Relaxed point defects in GeMoNb2 (P42/mmc)

Each is one defect in a periodic cell, named by the atoms that it adds and removes. Nearby atoms may have rearranged, and its site needn't be the most stable one. Unless it was free, the lattice is the bulk crystal's, which may come from another functional.

One interstitial H atom (Ge2HMo2Nb4), relaxed in r2SCAN with the lattice free:
9
Lattice="0 -5.1043 0 5.1241 5.1043 0 0 5.1043 5.105" pbc="T T T"
Nb 2.584 -1.214 0.007
H 1.19 0.073 0.007
Nb 2.584 1.36 0.007
Ge 5.101 2.625 0.007
Mo 5.035 5.178 1.32
Ge 2.531 0.073 2.559
Nb 1.244 2.625 2.559
Nb 3.818 2.625 2.559
Mo 5.035 5.178 3.799
